Relaxed structures from a DFT study of these cases:
- HfCl4 adsorbed on a full inhibitor layer of bis(dimethylamino)dimethylsilane (bound by SiMe2(NMe2)2 + H* → SiC4H12N* + C2H7N; 2.1 per nm²), less one molecule per cell, on amorphous SiO2 with 4.1 OH per nm²
- the reaction O-H* + HfCl4 → O-HfCl3* + HCl at a full inhibitor layer of bis(dimethylamino)dimethylsilane (bound by SiMe2(NMe2)2 + H* → SiC4H12N* + C2H7N; 2.1 per nm²), less one molecule per cell, on amorphous SiO2 with 4.1 OH per nm²
- the reaction O-[C4H12NSi]* + HfCl4 → O-HfCl3* + [C4H12NSi]Cl at a full inhibitor layer of bis(dimethylamino)dimethylsilane (bound by SiMe2(NMe2)2 + H* → SiC4H12N* + C2H7N; 2.1 per nm²) on amorphous SiO2 with 4.1 OH per nm²
- the reaction O-[C4H12NSi]* + HfCl4 → O-HfCl3* + [C4H12NSi]Cl at a full inhibitor layer of bis(dimethylamino)dimethylsilane (bound by SiMe2(NMe2)2 + H* → SiC4H12N* + C2H7N; 2.1 per nm²), less one molecule per cell, on amorphous SiO2 with 4.1 OH per nm²
- the reaction O-H* + HfCl4 → O-HfCl3* + HCl at a full inhibitor layer of bis(dimethylamino)dimethylsilane (bound by SiMe2(NMe2)2 + H* → SiC4H12N* + C2H7N; 2.1 per nm²) on amorphous SiO2 with 4.1 OH per nm²
- HfCl4 adsorbed on a full inhibitor layer of bis(dimethylamino)dimethylsilane (bound by SiMe2(NMe2)2 + H* → SiC4H12N* + C2H7N; 2.1 per nm²) on amorphous SiO2 with 4.1 OH per nm²

They can include metastable forms and reference structures, such as a clean host or a free molecule. Learned potentials proposed many of the starting structures, and made any amorphous part.

A slab (C12Cl4H45HfN3O60Si32), relaxed in r2SCAN+rVV10 with the first 34 atoms held:
157
Lattice="12.0481 0 0 -0.1842 12.0409 0 0 0 30" pbc="T T F"
H 6.495 8.504 6
H 1.397 2.37 6.221
H 5.891 4.253 6.189
H 11.44 11.547 6.236
O 0.269 11.591 6.618
O 0.771 2.226 6.933
O 8.161 3.645 7.092
H 10.633 4.226 7.212
Si 6.606 3.958 7.436
Si 6.571 8.685 7.449
Si 0.771 0.764 7.654
O 7.192 10.182 7.744
H 2.94 4.14 7.884
Si 9.444 3.98 8.027
O 5.941 2.668 8.148
O 7.549 7.546 8.092
O 5.076 8.57 8.086
O 2.237 0.405 8.21
O 6.488 5.182 8.481
O 9.145 0.083 8.704
O 11.695 0.874 8.784
O 9.067 5.368 8.81
O 3.884 10.753 8.875
O 9.703 2.679 8.951
Si 7.654 6.183 8.968
Si 7.948 10.878 9.001
Si 3.326 0.06 9.346
Si 10.2 1.178 9.301
Si 4.285 9.267 9.312
O 8.806 9.659 9.647
O 2.968 8.441 9.835
O 6.863 11.426 10.101
O 5.329 9.28 10.562
O 2.308 11.819 10.685
Si 3.005 4.294 9.335
O 3.005 5.891 9.471
O 4.473 1.163 9.661
Si 5.365 2.516 9.667
O 4.376 3.742 9.99
O 1.794 3.605 10.17
O 7.299 6.469 10.512
Si 2.852 7.024 10.579
O 6.537 2.633 10.795
O 10.352 1.1 10.904
Si 9.191 9.47 11.213
O 1.419 6.798 11.305
O 10.681 10.001 11.446
O 11.734 3.256 11.601
O 4.141 7.033 11.579
Si 1.3 3.314 11.69
O 9.007 7.961 11.738
Si 7.101 11.49 11.706
O 9.049 3.159 11.823
Si 4.981 8.399 11.914
O 7.972 0.857 12.011
Si 10.458 2.335 11.962
Si 7.605 2.426 12.002
Si 7.667 7.069 11.958
Si 2.007 0.296 12.133
O 8.16 10.344 12.107
O 1.987 1.93 12.229
O 0.31 11.845 12.321
O 6.41 7.953 12.525
O 1.694 4.578 12.666
Si 11.448 10.593 12.737
O 5.863 11.352 12.74
Si 1.161 6.121 12.761
O 3.997 9.258 12.859
O 7.97 5.905 13.014
O 0.347 9.37 13.207
O 11.684 6.152 13.322
O 2.737 11.612 13.261
O 10.751 1.761 13.439
O 7.046 2.717 13.498
H 4.755 5.964 13.732
O 1.919 7.157 13.776
O 10.367 11.166 13.818
Si 3.364 10.278 13.948
H 5.079 4.284 14.146
Si 1.142 8.506 14.321
H 7.889 10.203 14.339
Si 5.936 11.299 14.396
Si 10.273 0.613 14.468
C 4.711 5.235 14.542
Si 8.495 5.764 14.543
O 8.704 0.898 14.727
Si 7.376 1.823 14.846
O 9.199 4.332 14.766
H 3.656 5.112 14.798
Si 11.233 6.586 14.846
O 9.651 6.891 14.807
O 2.3 9.474 14.874
O 7.11 10.313 14.895
O 4.542 10.711 14.945
O 6.172 0.756 14.994
O -0.007 7.94 15.313
H 8.74 3.775 15.428
O 7.294 6.023 15.574
O 11.066 0.682 15.862
O 11.629 5.442 15.89
H 1.663 0.738 16.033
Si 5.72 5.8 15.984
H 5.279 8.199 15.992
O 7.525 2.774 16.131
H 1.518 3.349 16.062
H 10.156 9.532 16.154
H 4.15 3.352 16.38
H 6.799 3.442 16.465
H 2.661 11.538 16.484
H 0.067 2.65 16.748
H 2.406 6.116 16.652
C 5.187 7.403 16.737
C 1.927 0.002 16.794
H 8.889 10.587 16.793
C 0.907 3.309 16.971
C 9.904 10.217 16.965
N 0.674 11.068 16.951
N 5.786 4.453 17.131
H 4.16 7.4 17.102
Si 11.099 11.633 17.102
C 4.594 3.622 17.338
Si 0.358 5.04 17.276
H 9.938 3.866 17.418
H 9.698 6.278 17.397
C 1.768 6.203 17.538
H 1.97 9.506 17.472
H 1.454 7.242 17.62
H 5.842 7.674 17.569
H 2.155 0.538 17.73
H 1.505 2.871 17.765
H 4.878 2.698 17.85
H 3.837 4.125 17.95
H 0.279 9.252 17.928
H 9.878 9.648 17.898
C 1.07 10 17.854
H 10.979 7.293 18.09
H 7.307 5.396 18.244
C 10.33 6.438 18.274
C 6.436 4.76 18.412
H 2.367 5.957 18.416
C 10.233 4.038 18.459
N 11.141 5.219 18.569
C 10.993 0.486 18.706
H 10.001 0.941 18.747
H 10.733 3.15 18.837
H 11.741 1.261 18.887
H 6.774 3.836 18.889
H 1.295 10.357 18.871
H 9.337 4.213 19.049
H 5.757 5.273 19.102
H 9.686 6.669 19.124
H 10.877 11.817 19.535
Cl 1.2 3.577 20.332
Cl 0.526 7.582 20.39
Hf 11.89 5.412 20.916
Cl 9.627 5.174 21.465
Cl 0.598 5.458 23.123

A slab (C12Cl4H45HfN3O60Si32), relaxed in r2SCAN+rVV10 with the first 34 atoms held:
157
Lattice="12.0481 0 0 -0.1842 12.0409 0 0 0 30" pbc="T T F"
H 6.495 8.504 6
H 1.397 2.37 6.221
H 5.891 4.253 6.189
H 11.44 11.547 6.236
O 0.269 11.591 6.618
O 0.771 2.226 6.933
O 8.161 3.645 7.092
H 10.633 4.226 7.212
Si 6.606 3.958 7.436
Si 6.571 8.685 7.449
Si 0.771 0.764 7.654
O 7.192 10.182 7.744
H 2.94 4.14 7.884
Si 9.444 3.98 8.027
O 5.941 2.668 8.148
O 7.549 7.546 8.092
O 5.076 8.57 8.086
O 2.237 0.405 8.21
O 6.488 5.182 8.481
O 9.145 0.083 8.704
O 11.695 0.874 8.784
O 9.067 5.368 8.81
O 3.884 10.753 8.875
O 9.703 2.679 8.951
Si 7.654 6.183 8.968
Si 7.948 10.878 9.001
Si 3.326 0.06 9.346
Si 10.2 1.178 9.301
Si 4.285 9.267 9.312
O 8.806 9.659 9.647
O 2.968 8.441 9.835
O 6.863 11.426 10.101
O 5.329 9.28 10.562
O 2.308 11.819 10.685
Si 3.005 4.294 9.336
O 3.002 5.891 9.472
O 4.472 1.163 9.661
Si 5.365 2.516 9.667
O 4.377 3.743 9.99
O 1.796 3.603 10.171
O 7.299 6.468 10.512
Si 2.851 7.024 10.581
O 6.538 2.632 10.794
O 10.354 1.1 10.904
Si 9.192 9.47 11.213
O 1.419 6.8 11.31
O 10.681 10.002 11.446
O 11.736 3.257 11.601
O 4.141 7.034 11.579
Si 1.302 3.313 11.691
O 9.008 7.961 11.736
Si 7.102 11.49 11.706
O 9.051 3.159 11.822
Si 4.982 8.399 11.915
O 7.974 0.856 12.01
Si 10.46 2.335 11.962
Si 7.608 2.425 12
Si 7.67 7.068 11.957
Si 2.007 0.296 12.133
O 8.159 10.343 12.107
O 1.987 1.929 12.231
O 0.311 11.844 12.323
O 6.412 7.95 12.525
O 1.695 4.577 12.668
Si 11.447 10.593 12.738
O 5.863 11.354 12.74
Si 1.162 6.12 12.766
O 4 9.257 12.862
O 7.978 5.904 13.01
O 0.344 9.369 13.21
O 11.688 6.148 13.333
O 2.737 11.61 13.26
O 10.752 1.762 13.439
O 7.051 2.716 13.495
H 4.799 5.878 13.626
O 1.92 7.156 13.781
O 10.366 11.166 13.818
Si 3.366 10.277 13.95
H 5.122 4.211 14.091
Si 1.142 8.506 14.323
H 7.888 10.205 14.341
Si 5.935 11.301 14.396
Si 10.275 0.614 14.469
C 4.741 5.17 14.454
Si 8.498 5.762 14.541
O 8.707 0.901 14.733
H 3.681 5.051 14.689
Si 7.377 1.825 14.846
O 9.205 4.331 14.766
O 9.652 6.89 14.812
Si 11.235 6.585 14.856
O 2.299 9.476 14.875
O 7.108 10.313 14.896
O 4.541 10.716 14.946
O 6.174 0.758 14.994
O -0.005 7.94 15.318
H 8.746 3.776 15.429
O 7.287 6.017 15.564
O 11.071 0.683 15.861
O 11.63 5.446 15.906
Si 5.697 5.785 15.912
H 1.667 0.741 16.05
O 7.519 2.78 16.13
H 1.497 3.336 16.097
H 5.613 8.215 16.057
H 10.156 9.537 16.153
H 4.132 3.341 16.326
H 6.788 3.45 16.445
H 4.025 7.554 16.443
H 2.661 11.537 16.498
C 5.096 7.407 16.583
H 2.424 6.06 16.689
C 1.928 0.002 16.809
H 0.034 2.651 16.77
H 8.888 10.591 16.791
C 0.877 3.302 17
C 9.902 10.221 16.964
N 0.672 11.07 16.962
N 5.75 4.463 17.087
Si 11.097 11.637 17.105
C 4.574 3.609 17.286
Si 0.346 5.04 17.298
H 9.898 3.909 17.427
H 9.701 6.314 17.401
H 1.965 9.504 17.482
C 1.776 6.179 17.563
H 1.487 7.227 17.626
H 5.312 7.525 17.648
H 2.156 0.535 17.747
H 4.877 2.683 17.785
H 1.464 2.86 17.801
H 3.81 4.09 17.906
H 0.272 9.251 17.933
H 9.874 9.65 17.896
C 1.064 9.998 17.863
H 10.994 7.312 18.099
H 7.242 5.44 18.212
C 10.331 6.467 18.281
C 6.382 4.788 18.373
C 10.199 4.069 18.469
H 2.359 5.933 18.452
N 11.123 5.237 18.582
C 10.978 0.495 18.704
H 9.982 0.944 18.734
H 10.688 3.172 18.839
H 11.718 1.276 18.89
H 6.732 3.872 18.857
H 1.288 10.352 18.882
H 9.307 4.253 19.064
H 5.685 5.29 19.054
H 9.686 6.709 19.127
H 10.858 11.83 19.537
Cl 1.113 3.544 20.371
Cl 0.543 7.575 20.399
Hf 11.858 5.422 20.934
Cl 9.589 5.236 21.474
Cl 0.562 5.468 23.142

A slab (C12Cl4H45HfN3O60Si32), relaxed in r2SCAN+rVV10 with the first 34 atoms held:
157
Lattice="12.0481 0 0 -0.1842 12.0409 0 0 0 30" pbc="T T F"
H 6.495 8.504 6
H 1.397 2.37 6.221
H 5.891 4.253 6.189
H 11.44 11.547 6.236
O 0.269 11.591 6.618
O 0.771 2.226 6.933
O 8.161 3.645 7.092
H 10.633 4.226 7.212
Si 6.606 3.958 7.436
Si 6.571 8.685 7.449
Si 0.771 0.764 7.654
O 7.192 10.182 7.744
H 2.94 4.14 7.884
Si 9.444 3.98 8.027
O 5.941 2.668 8.148
O 7.549 7.546 8.092
O 5.076 8.57 8.086
O 2.237 0.405 8.21
O 6.488 5.182 8.481
O 9.145 0.083 8.704
O 11.695 0.874 8.784
O 9.067 5.368 8.81
O 3.884 10.753 8.875
O 9.703 2.679 8.951
Si 7.654 6.183 8.968
Si 7.948 10.878 9.001
Si 3.326 0.06 9.346
Si 10.2 1.178 9.301
Si 4.285 9.267 9.312
O 8.806 9.659 9.647
O 2.968 8.441 9.835
O 6.863 11.426 10.101
O 5.329 9.28 10.562
O 2.308 11.819 10.685
Si 3.004 4.294 9.336
O 2.999 5.891 9.472
O 4.472 1.163 9.662
Si 5.365 2.516 9.668
O 4.377 3.744 9.99
O 1.795 3.601 10.17
O 7.299 6.469 10.512
Si 2.851 7.024 10.581
O 6.537 2.633 10.797
O 10.353 1.099 10.904
Si 9.192 9.47 11.213
O 1.42 6.803 11.311
O 10.683 9.999 11.444
O 11.734 3.256 11.601
O 4.142 7.032 11.578
Si 1.3 3.313 11.691
O 9.008 7.96 11.738
Si 7.101 11.489 11.706
O 9.049 3.157 11.823
Si 4.981 8.398 11.914
O 7.972 0.856 12.01
Si 10.459 2.333 11.962
Si 7.605 2.425 12.004
Si 7.668 7.068 11.957
Si 2.008 0.296 12.134
O 8.161 10.345 12.107
O 1.987 1.929 12.232
O 0.312 11.842 12.322
O 6.411 7.953 12.524
O 1.695 4.577 12.665
Si 11.451 10.588 12.736
O 5.863 11.351 12.741
Si 1.162 6.12 12.765
O 3.996 9.255 12.859
O 7.969 5.902 13.011
O 0.352 9.365 13.203
O 11.686 6.15 13.328
O 2.739 11.611 13.261
O 10.754 1.757 13.437
O 7.05 2.714 13.501
H 4.766 5.963 13.735
O 1.919 7.153 13.783
O 10.371 11.159 13.819
Si 3.365 10.275 13.949
H 5.076 4.278 14.139
Si 1.143 8.504 14.322
H 7.899 10.214 14.35
Si 5.937 11.296 14.397
Si 10.277 0.608 14.465
C 4.713 5.228 14.54
Si 8.5 5.751 14.538
O 8.707 0.889 14.723
O 9.216 4.321 14.743
Si 7.381 1.818 14.847
H 3.656 5.112 14.789
O 9.648 6.886 14.807
Si 11.231 6.587 14.85
O 2.298 9.476 14.875
O 7.11 10.307 14.895
O 4.544 10.708 14.945
O 6.175 0.753 14.995
O -0.01 7.943 15.313
H 8.777 3.768 15.419
O 7.301 5.989 15.576
O 11.072 0.683 15.858
O 11.624 5.448 15.903
H 1.659 0.747 16.037
Si 5.725 5.779 15.987
H 5.313 8.184 15.993
O 7.538 2.764 16.134
H 1.51 3.347 16.057
H 10.155 9.541 16.16
H 4.129 3.356 16.379
H 6.809 3.428 16.461
H 2.661 11.546 16.477
H 2.419 6.11 16.61
C 5.213 7.391 16.741
C 1.929 0.011 16.795
H 0.058 2.66 16.754
H 8.891 10.595 16.808
C 0.905 3.312 16.971
C 9.907 10.225 16.974
N 0.677 11.079 16.964
N 5.783 4.43 17.13
H 4.189 7.405 17.112
Si 11.101 11.642 17.107
C 4.598 3.591 17.335
Si 0.375 5.049 17.277
H 9.734 6.32 17.439
H 9.93 3.909 17.476
C 1.799 6.203 17.507
H 1.98 9.522 17.489
H 1.495 7.245 17.594
H 5.878 7.655 17.568
H 2.167 0.548 17.729
H 4.895 2.648 17.804
H 1.505 2.869 17.761
H 0.288 9.262 17.943
H 9.885 9.652 17.905
C 1.076 10.013 17.869
H 3.856 4.07 17.985
H 11.041 7.321 18.107
H 7.317 5.359 18.236
C 10.383 6.475 18.306
C 6.446 4.725 18.408
H 2.412 5.953 18.375
C 10.258 4.078 18.509
N 11.183 5.247 18.592
C 10.984 0.513 18.699
H 9.998 0.985 18.715
H 11.741 1.28 18.882
H 10.758 3.184 18.872
H 6.785 3.795 18.874
H 1.3 10.372 18.886
H 9.382 4.265 19.126
H 5.774 5.235 19.108
H 9.756 6.718 19.167
H 10.842 11.856 19.539
Cl 1.236 3.563 20.329
Cl 0.652 7.584 20.38
Hf -0.066 5.432 20.931
Cl 9.727 5.247 21.525
Cl 0.74 5.476 23.12

A slab (C12H45N3O60Si32), relaxed in r2SCAN+rVV10 with the first 34 atoms held:
152
Lattice="12.0481 0 0 -0.1842 12.0409 0 0 0 27.5" pbc="T T F"
H 6.495 8.504 6
H 1.397 2.37 6.221
H 5.891 4.253 6.189
H 11.44 11.547 6.235
O 0.269 11.591 6.618
O 0.771 2.226 6.933
O 8.161 3.645 7.092
H 10.633 4.226 7.212
Si 6.606 3.958 7.436
Si 6.571 8.685 7.449
Si 0.771 0.764 7.654
O 7.192 10.182 7.743
H 2.94 4.14 7.884
Si 9.444 3.98 8.027
O 5.941 2.668 8.148
O 7.549 7.546 8.092
O 5.076 8.57 8.086
O 2.237 0.405 8.21
O 6.488 5.182 8.481
O 9.145 0.083 8.704
O 11.695 0.874 8.784
O 9.067 5.368 8.81
O 3.884 10.753 8.875
O 9.703 2.679 8.951
Si 7.654 6.183 8.968
Si 7.948 10.878 9
Si 3.326 0.06 9.347
Si 10.2 1.178 9.301
Si 4.285 9.267 9.312
O 8.806 9.659 9.647
O 2.968 8.441 9.835
O 6.863 11.426 10.101
O 5.329 9.28 10.562
O 2.308 11.819 10.685
Si 3.01 4.297 9.333
O 3.019 5.894 9.463
O 4.472 1.163 9.659
Si 5.363 2.514 9.666
O 4.378 3.743 9.991
O 1.797 3.614 10.168
O 7.308 6.462 10.517
Si 2.858 7.023 10.573
O 6.532 2.627 10.796
O 10.345 1.086 10.904
Si 9.182 9.47 11.217
O 1.416 6.808 11.28
O 10.671 10 11.457
O 11.723 3.256 11.567
O 4.138 7.034 11.583
Si 1.288 3.32 11.682
Si 7.09 11.497 11.705
O 9.046 3.16 11.774
O 9.002 7.961 11.754
Si 10.451 2.338 11.94
Si 4.978 8.399 11.919
O 7.956 0.863 12.038
Si 7.606 2.437 11.998
Si 7.669 7.058 11.967
Si 1.996 0.299 12.13
O 8.147 10.348 12.106
O 1.972 1.935 12.224
O 0.297 11.85 12.315
O 6.408 7.941 12.525
O 1.644 4.592 12.661
Si 1.13 6.142 12.732
Si 11.426 10.61 12.746
O 5.836 11.357 12.717
O 3.998 9.256 12.871
O 7.971 5.89 13.024
O 11.635 6.23 13.246
O 0.311 9.392 13.253
O 2.714 11.604 13.262
O 10.752 1.788 13.426
O 7.083 2.784 13.493
H 4.917 5.545 13.573
O 1.889 7.166 13.759
O 10.337 11.198 13.812
Si 3.361 10.281 13.956
Si 1.124 8.506 14.334
H 7.898 10.28 14.301
H 4.928 3.985 14.386
Si 5.929 11.34 14.375
Si 10.267 0.649 14.465
O 9.321 4.172 14.537
C 4.708 5.045 14.522
Si 8.545 5.605 14.513
H 3.637 5.153 14.713
O 8.716 0.961 14.767
Si 7.382 1.891 14.849
Si 11.241 6.562 14.812
O 6.188 0.8 14.942
O 9.639 6.762 14.904
O 2.292 9.471 14.883
O 7.121 10.368 14.864
O 4.538 10.751 14.938
H 10.175 4.147 14.989
H 5.831 8.132 15.083
O -0.024 7.91 15.325
O 7.338 5.557 15.572
O 11.72 5.303 15.695
O 11.103 0.713 15.836
Si 5.701 5.811 15.888
C 5.484 7.646 15.997
H 1.688 0.716 16.142
H 7.474 3.724 16.127
H 4.431 7.905 16.14
O 7.323 2.77 16.19
H 10.138 9.588 16.207
H 1.718 3.261 16.303
H 4.243 3.441 16.563
H 2.62 11.456 16.587
H 0.158 2.583 16.735
H 8.846 10.667 16.75
H 6.053 8.094 16.815
H 2.475 6.065 16.873
C 1.734 12.013 16.905
C 9.849 10.299 16.983
C 0.932 3.279 17.063
N 0.614 11.1 17.076
Si 11.05 11.71 17.127
Si 0.297 5.003 17.225
N 5.315 5.057 17.372
C 4.628 3.79 17.521
H 10.093 3.455 17.586
C 1.666 6.199 17.598
H 1.348 7.24 17.553
H 1.838 9.472 17.554
H 2.184 0.502 17.834
H 9.066 4.889 17.764
H 5.295 3.013 17.912
H 9.776 9.754 17.928
C 0.956 9.991 17.948
H 1.36 2.907 17.995
H 0.135 9.273 17.994
H 3.779 3.893 18.211
C 9.893 4.323 18.219
N 11.084 5.142 18.375
H 6.382 6.485 18.488
H 9.811 1.039 18.611
C 5.865 5.534 18.625
H 2.089 6.01 18.588
C 10.835 0.659 18.655
H 10.057 6.972 18.703
H 11.503 1.51 18.795
H 6.584 4.817 19.048
H 1.197 10.31 18.976
H 9.545 3.948 19.189
C 10.833 6.336 19.158
H 11.742 6.928 19.261
H 5.072 5.686 19.371
H 10.912 0.026 19.544
H 10.49 6.069 20.165

A slab (C12H45N3O60Si32), relaxed in r2SCAN+rVV10 with the first 34 atoms held:
152
Lattice="12.0481 0 0 -0.1842 12.0409 0 0 0 27.5" pbc="T T F"
H 6.495 8.504 6
H 1.397 2.37 6.221
H 5.891 4.253 6.189
H 11.44 11.547 6.235
O 0.269 11.591 6.618
O 0.771 2.226 6.933
O 8.161 3.645 7.092
H 10.633 4.226 7.212
Si 6.606 3.958 7.436
Si 6.571 8.685 7.449
Si 0.771 0.764 7.654
O 7.192 10.182 7.743
H 2.94 4.14 7.884
Si 9.444 3.98 8.027
O 5.941 2.668 8.148
O 7.549 7.546 8.092
O 5.076 8.57 8.086
O 2.237 0.405 8.21
O 6.488 5.182 8.481
O 9.145 0.083 8.704
O 11.695 0.874 8.784
O 9.067 5.368 8.81
O 3.884 10.753 8.875
O 9.703 2.679 8.951
Si 7.654 6.183 8.968
Si 7.948 10.878 9
Si 3.326 0.06 9.347
Si 10.2 1.178 9.301
Si 4.285 9.267 9.312
O 8.806 9.659 9.647
O 2.968 8.441 9.835
O 6.863 11.426 10.101
O 5.329 9.28 10.562
O 2.308 11.819 10.685
Si 3.007 4.293 9.334
O 3.012 5.89 9.465
O 4.473 1.162 9.661
Si 5.364 2.514 9.666
O 4.376 3.741 9.991
O 1.795 3.603 10.166
O 7.307 6.462 10.517
Si 2.853 7.022 10.573
O 6.536 2.627 10.794
O 10.347 1.098 10.904
Si 9.189 9.472 11.214
O 1.416 6.799 11.289
O 10.675 10.012 11.448
O 11.732 3.254 11.591
O 4.141 7.033 11.574
Si 1.297 3.315 11.686
O 9.011 7.963 11.739
Si 7.096 11.489 11.706
O 9.044 3.159 11.817
Si 4.983 8.395 11.915
O 7.968 0.854 12.02
Si 10.455 2.337 11.957
Si 7.604 2.424 12.002
Si 7.679 7.062 11.963
Si 2.003 0.297 12.131
O 8.15 10.34 12.108
O 1.985 1.931 12.227
O 0.305 11.849 12.321
O 6.412 7.939 12.525
O 1.684 4.583 12.656
Si 1.15 6.126 12.745
Si 11.437 10.602 12.741
O 5.851 11.351 12.732
O 4.001 9.251 12.868
O 8.004 5.906 13.021
O 0.328 9.378 13.222
O 11.669 6.176 13.289
O 2.729 11.606 13.259
O 10.744 1.77 13.437
O 7.042 2.72 13.495
H 4.898 5.787 13.476
O 1.913 7.163 13.757
O 10.355 11.181 13.817
Si 3.355 10.272 13.949
H 5.112 4.133 14.034
C 4.768 5.125 14.332
Si 1.13 8.5 14.32
H 7.863 10.191 14.312
Si 5.921 11.303 14.387
Si 10.263 0.628 14.468
H 3.694 5.073 14.528
Si 8.51 5.735 14.557
O 8.699 0.919 14.746
Si 7.362 1.832 14.847
O 9.198 4.291 14.761
Si 11.261 6.547 14.844
O 9.673 6.84 14.866
O 2.284 9.477 14.876
O 7.1 10.32 14.886
O 4.529 10.719 14.945
O 6.161 0.76 14.981
O -0.007 7.922 15.317
H 8.792 3.767 15.476
O 7.277 5.984 15.559
O 11.766 5.374 15.803
Si 5.667 5.764 15.812
H 5.409 8.186 15.766
O 11.061 0.695 15.861
H 1.591 0.782 16.05
O 7.473 2.771 16.147
H 10.212 9.518 16.129
H 4.088 3.324 16.171
H 6.741 3.436 16.432
C 5.028 7.394 16.417
H 3.938 7.454 16.408
H 2.605 11.593 16.488
H 8.887 10.546 16.689
C 1.886 0.071 16.822
H 1.545 3.22 16.762
C 9.901 10.204 16.917
H 11.962 2.647 17.036
N 5.639 4.473 17.021
H 2.323 6.1 17.087
N 0.639 11.148 17.052
Si 11.042 11.656 17.112
C 4.456 3.621 17.153
C 0.679 3.321 17.421
Si 0.124 5.081 17.382
H 5.373 7.622 17.429
H 1.924 9.564 17.528
H 2.152 0.638 17.728
H 4.72 2.71 17.7
H 3.645 4.119 17.698
H 9.399 6.773 17.75
C 1.518 6.232 17.815
H 1.23 7.283 17.785
H 9.062 4.266 17.898
H 9.836 9.638 17.85
C 1.058 10.087 17.947
H 0.254 9.36 18.075
H 7.021 5.508 18.228
H 10.969 7.43 18.224
C 6.17 4.835 18.338
H 0.978 2.992 18.418
N 10.827 5.341 18.418
C 10.23 6.663 18.465
H 9.76 0.926 18.616
C 10.763 0.495 18.689
H 10.33 3.32 18.689
C 9.852 4.297 18.664
H 1.92 6.016 18.808
H 11.459 1.293 18.948
H 6.513 3.939 18.864
H 1.345 10.458 18.945
H 5.41 5.329 18.958
H 9.839 6.878 19.467
H 10.57 11.824 19.518
H 9.364 4.456 19.633

A slab (C12H45N3O60Si32), relaxed in r2SCAN+rVV10 with the first 34 atoms held:
152
Lattice="12.0481 0 0 -0.1842 12.0409 0 0 0 27.5" pbc="T T F"
H 6.495 8.504 6
H 1.397 2.37 6.221
H 5.891 4.253 6.189
H 11.44 11.547 6.235
O 0.269 11.591 6.618
O 0.771 2.226 6.933
O 8.161 3.645 7.092
H 10.633 4.226 7.212
Si 6.606 3.958 7.436
Si 6.571 8.685 7.449
Si 0.771 0.764 7.654
O 7.192 10.182 7.743
H 2.94 4.14 7.884
Si 9.444 3.98 8.027
O 5.941 2.668 8.148
O 7.549 7.546 8.092
O 5.076 8.57 8.086
O 2.237 0.405 8.21
O 6.488 5.182 8.481
O 9.145 0.083 8.704
O 11.695 0.874 8.784
O 9.067 5.368 8.81
O 3.884 10.753 8.875
O 9.703 2.679 8.951
Si 7.654 6.183 8.968
Si 7.948 10.878 9
Si 3.326 0.06 9.347
Si 10.2 1.178 9.301
Si 4.285 9.267 9.312
O 8.806 9.659 9.647
O 2.968 8.441 9.835
O 6.863 11.426 10.101
O 5.329 9.28 10.562
O 2.308 11.819 10.685
Si 3.006 4.293 9.334
O 3.011 5.89 9.465
O 4.473 1.162 9.66
Si 5.364 2.515 9.666
O 4.376 3.741 9.991
O 1.795 3.603 10.166
O 7.307 6.462 10.517
Si 2.853 7.022 10.573
O 6.536 2.627 10.795
O 10.348 1.098 10.904
Si 9.188 9.472 11.214
O 1.416 6.8 11.289
O 10.674 10.012 11.448
O 11.731 3.254 11.59
O 4.141 7.033 11.574
Si 1.297 3.315 11.686
O 9.011 7.963 11.739
Si 7.096 11.489 11.706
O 9.044 3.159 11.816
Si 4.983 8.395 11.915
O 7.968 0.854 12.02
Si 10.455 2.337 11.957
Si 7.604 2.424 12.001
Si 7.679 7.062 11.963
Si 2.003 0.297 12.131
O 8.15 10.339 12.109
O 1.984 1.931 12.227
O 0.305 11.849 12.321
O 6.412 7.939 12.525
O 1.684 4.583 12.656
Si 1.15 6.126 12.745
Si 11.437 10.602 12.741
O 5.85 11.351 12.732
O 4.001 9.251 12.867
O 8.004 5.906 13.021
O 0.327 9.378 13.222
O 11.669 6.175 13.29
O 2.729 11.606 13.258
O 10.744 1.77 13.437
O 7.042 2.72 13.494
H 4.898 5.788 13.471
O 1.913 7.163 13.757
O 10.355 11.181 13.817
Si 3.355 10.272 13.949
H 5.122 4.134 14.027
C 4.771 5.124 14.326
Si 1.13 8.5 14.32
H 7.861 10.188 14.309
Si 5.921 11.302 14.387
Si 10.263 0.628 14.468
H 3.698 5.066 14.521
Si 8.509 5.737 14.557
O 8.699 0.919 14.746
Si 7.362 1.833 14.847
O 9.197 4.293 14.764
Si 11.261 6.547 14.845
O 9.673 6.841 14.865
O 2.283 9.478 14.876
O 7.101 10.32 14.885
O 4.529 10.719 14.945
O 6.161 0.759 14.98
O -0.006 7.921 15.318
H 8.789 3.768 15.477
O 7.276 5.988 15.559
O 11.764 5.374 15.805
Si 5.666 5.765 15.808
H 5.434 8.191 15.788
O 11.061 0.695 15.861
H 1.591 0.782 16.051
O 7.472 2.771 16.146
H 10.212 9.518 16.129
H 4.088 3.325 16.166
H 6.739 3.437 16.43
C 5.019 7.394 16.411
H 3.932 7.463 16.357
H 2.604 11.592 16.487
H 8.887 10.547 16.686
C 1.886 0.069 16.822
H 1.544 3.218 16.767
C 9.9 10.204 16.917
H 11.959 2.647 17.04
N 5.637 4.475 17.017
C 4.453 3.623 17.149
H 2.314 6.119 17.076
N 0.638 11.147 17.052
Si 11.041 11.656 17.112
C 0.677 3.321 17.424
Si 0.123 5.081 17.383
H 5.322 7.605 17.44
H 1.921 9.56 17.525
H 2.153 0.637 17.729
H 4.715 2.714 17.698
H 3.642 4.124 17.691
H 9.387 6.76 17.744
C 1.517 6.233 17.816
H 1.223 7.282 17.808
H 9.067 4.25 17.917
H 9.833 9.639 17.85
C 1.057 10.085 17.946
H 0.252 9.36 18.076
H 7.019 5.51 18.224
H 10.956 7.43 18.2
C 6.168 4.836 18.334
H 0.975 2.993 18.422
N 10.827 5.343 18.419
C 10.223 6.662 18.455
H 9.762 0.929 18.616
C 10.763 0.495 18.689
H 10.343 3.322 18.718
C 9.858 4.296 18.681
H 1.932 6.002 18.8
H 6.512 3.94 18.859
H 1.347 10.455 18.943
H 11.461 1.29 18.95
H 5.409 5.329 18.954
H 9.838 6.887 19.458
H 10.566 11.822 19.518
H 9.372 4.465 19.649
